Relaxed point defects in CuAl2B2 (P4/mbm)

Each is one defect in a periodic cell, named by the atoms that it adds and removes. Nearby atoms may have rearranged, and its site needn't be the most stable one. Unless it was free, the lattice is the bulk crystal's, which may come from another functional.

Be in place of one Cu atom (Al32B32BeCu15), relaxed in PBEsol:
80
Lattice="5.6098 5.6098 -6.4572 5.6098 -5.6098 -6.4572 -5.6098 -5.6098 -6.4572" pbc="T T T"
B 3.402 -5.01 -16.135
B 6.21 -3.402 -16.135
Al 3.838 -6.648 -14.526
Al 1.764 -4.563 -14.527
Al 4.572 -3.838 -14.526
Al 6.657 -1.764 -14.527
B 0.584 -9.05 -12.914
Cu 2.793 -8.416 -12.914
B 2.2 -6.202 -12.914
B 3.4 -5.01 -12.914
B 0.601 -3.385 -12.914
B 6.209 -3.4 -12.914
Cu 2.803 -2.793 -12.914
B 5.017 -2.2 -12.914
B 2.17 -0.584 -12.914
B 7.834 -0.601 -12.914
Al -1.025 -9.473 -11.307
Al 1.033 -7.379 -11.301
Al 3.838 -6.648 -11.303
Al 1.764 -4.563 -11.302
Al -1.033 -3.841 -11.301
Al 4.572 -3.838 -11.303
Al 6.657 -1.764 -11.302
Al 1.025 -1.746 -11.307
Al 3.841 -1.033 -11.301
Al 9.473 -1.025 -11.307
Al 1.746 1.025 -11.307
Al 7.379 1.033 -11.301
B -0.597 -7.82 -9.684
B 2.21 -6.207 -9.688
Cu 0 -5.61 -9.686
B -2.21 -5.013 -9.688
B 3.402 -5.01 -9.694
B 0.597 -3.4 -9.684
B 6.21 -3.402 -9.694
Cu 2.805 -2.805 -9.686
B -0.6 -2.208 -9.678
B 5.013 -2.21 -9.688
B 2.208 -0.6 -9.678
B 7.82 -0.597 -9.684
Cu 0 0 -9.676
Cu 5.61 0 -9.686
B 3.4 0.597 -9.684
B 6.207 2.21 -9.688
Al -1.769 -6.643 -8.07
Al 3.864 -6.635 -8.065
Al -3.864 -4.585 -8.065
Al 1.769 -4.576 -8.07
Al 4.585 -3.864 -8.065
Al -1.047 -3.846 -8.069
Al 1.038 -1.771 -8.069
Al 6.643 -1.769 -8.07
Al 3.846 -1.047 -8.069
Al 1.771 1.038 -8.069
Al 4.576 1.769 -8.07
Al 6.635 3.864 -8.065
Cu 0 -5.61 -6.457
B -2.225 -5.009 -6.457
B 3.44 -5.025 -6.457
B 0.593 -3.41 -6.457
Cu 2.806 -2.817 -6.457
B -0.6 -2.21 -6.457
B 5.009 -2.225 -6.457
B 2.21 -0.6 -6.457
Cu 0 0 -6.457
Cu 5.61 0 -6.457
B 3.41 0.593 -6.457
Cu 2.817 2.806 -6.457
B 5.025 3.44 -6.457
Al -1.047 -3.846 -4.845
Al 1.038 -1.771 -4.846
Al 3.846 -1.047 -4.845
Al 1.771 1.038 -4.846
Cu -2.805 -2.805 -3.229
Cu 2.805 -2.805 -3.229
B -0.6 -2.208 -3.237
B 2.208 -0.6 -3.237
Cu 0 0 -3.239
Cu 2.805 2.805 -3.229
Be 0 0 0
